Relaxed structures: Pm-3m VRh3(111) on Fd-3m YPt2(111)

1 cell of VRh3(111) on 1 of YPt2(111), with [01-1] along [10-1]; the film is strained by +1.2% and +1.2% in the plane and −0.5% along its normal. The learned potential PET-MAD placed the film on the substrate, for up to three pairs of terminations. DFT then relaxed up to 6 Å on each side of the interface, with the rest of the substrate held and the rest of the film rigid, and the same atoms of each slab alone.

The interface (12 Pt, 18 Rh, 6 V and 6 Y atoms), relaxed in r2SCAN+rVV10:
42
Lattice="5.3971 0 0 -2.6986 4.674 0 0 0 38.4" pbc="T T F"
Y 0.006 0 7.061
Pt -0.008 3.107 7.411
Y 2.701 1.556 8.197
Pt 0.004 1.564 9.697
Pt -1.351 3.888 9.692
Pt 1.34 3.899 9.693
Y 2.7 1.56 11.428
Pt 0 0 11.892
Y 0 3.116 12.443
Pt 1.364 0.749 14.075
Pt 4.075 0.803 14.087
Pt 2.676 3.124 14.079
Y 0.006 3.114 15.769
Pt 2.692 1.561 16.235
Y -2.695 4.672 17.293
Pt 2.699 0.005 18.434
Pt 1.352 2.335 18.439
Pt 4.043 2.335 18.433
V 2.687 1.564 20.633
Rh -0.001 1.572 20.664
Rh -1.341 3.89 20.659
Rh 1.337 3.887 20.664
V -0.002 3.118 22.664
Rh 1.351 0.778 22.787
Rh 4.048 0.778 22.789
Rh 2.7 3.115 22.787
Rh 2.695 0.006 24.944
Rh 1.346 2.338 24.941
Rh 4.041 2.336 24.943
V 5.39 0.001 24.977
V 2.696 1.566 27.036
Rh -0.004 1.554 27.093
Rh -1.358 3.898 27.093
Rh 1.35 3.898 27.094
Rh 1.352 0.779 29.246
Rh 4.039 0.787 29.247
Rh 2.689 3.11 29.248
V -0.01 3.107 29.377
V 0.002 0.007 31.226
Rh 1.308 2.343 31.382
Rh -1.338 2.359 31.385
Rh 0.002 4.639 31.383

The strained slab of Pm-3m VRh3(111) alone (18 Rh and 6 V atoms), relaxed in r2SCAN+rVV10:
24
Lattice="5.3971 0 0 -2.6986 4.674 0 0 0 24" pbc="T T F"
Rh 0.012 1.581 6.639
Rh -1.315 3.874 6.637
Rh 1.334 3.871 6.638
V 2.692 1.558 6.795
V 0.015 3.106 8.607
Rh 1.366 0.771 8.764
Rh 4.06 0.77 8.774
Rh 2.713 3.103 8.764
Rh -1.346 2.333 10.922
Rh 1.348 2.335 10.916
Rh 0.003 4.67 10.923
V 2.692 4.672 10.992
V 2.705 1.558 13.019
Rh 0.005 1.547 13.075
Rh -1.349 3.891 13.075
Rh 1.359 3.891 13.076
Rh 1.361 0.772 15.228
Rh 4.048 0.779 15.23
Rh 2.698 3.102 15.231
V -0.001 3.099 15.359
V 0.011 0 17.208
Rh 1.317 2.335 17.364
Rh -1.329 2.352 17.367
Rh 0.011 4.632 17.365

The interface (12 Pt, 18 Rh, 6 V and 6 Y atoms), relaxed in r2SCAN+rVV10:
42
Lattice="5.3971 0 0 -2.6986 4.674 0 0 0 38.4" pbc="T T F"
Pt 2.698 0.035 7.229
Pt 1.375 2.329 7.224
Pt 4.025 2.327 7.223
Y 0.002 0.003 8.334
Pt -0.001 3.114 9.349
Y 2.7 1.558 9.802
Pt 0 1.558 11.503
Pt -1.349 3.895 11.503
Pt 1.349 3.895 11.503
Y 2.699 1.558 13.155
Pt -0.006 0.029 13.675
Y -0.006 3.101 14.254
Pt 2.722 3.028 15.799
Pt 1.356 0.732 15.883
Pt 4.012 0.685 15.899
Y 0.001 2.952 17.599
Pt 2.687 1.494 18.221
Y 2.696 4.479 18.279
Rh 1.355 2.92 20.344
Rh -1.346 2.91 20.351
V 2.698 0.428 20.478
Rh 0.012 0.677 20.63
Rh 2.701 2.041 22.543
V -0.005 2.228 22.539
Rh -1.329 4.357 22.609
Rh 1.341 4.362 22.611
Rh 1.349 1.296 24.736
Rh 4.049 1.297 24.737
Rh 0.002 3.628 24.773
V 2.697 3.605 24.793
V 2.701 0.522 26.846
Rh 0.001 0.51 26.903
Rh -1.353 2.854 26.903
Rh 1.355 2.854 26.904
Rh 2.694 2.066 29.058
Rh -1.341 4.409 29.056
Rh 1.345 4.417 29.057
V -0.005 2.062 29.187
V 2.706 3.637 31.035
Rh 1.313 1.299 31.192
Rh 4.064 1.315 31.195
Rh 0.007 3.595 31.192
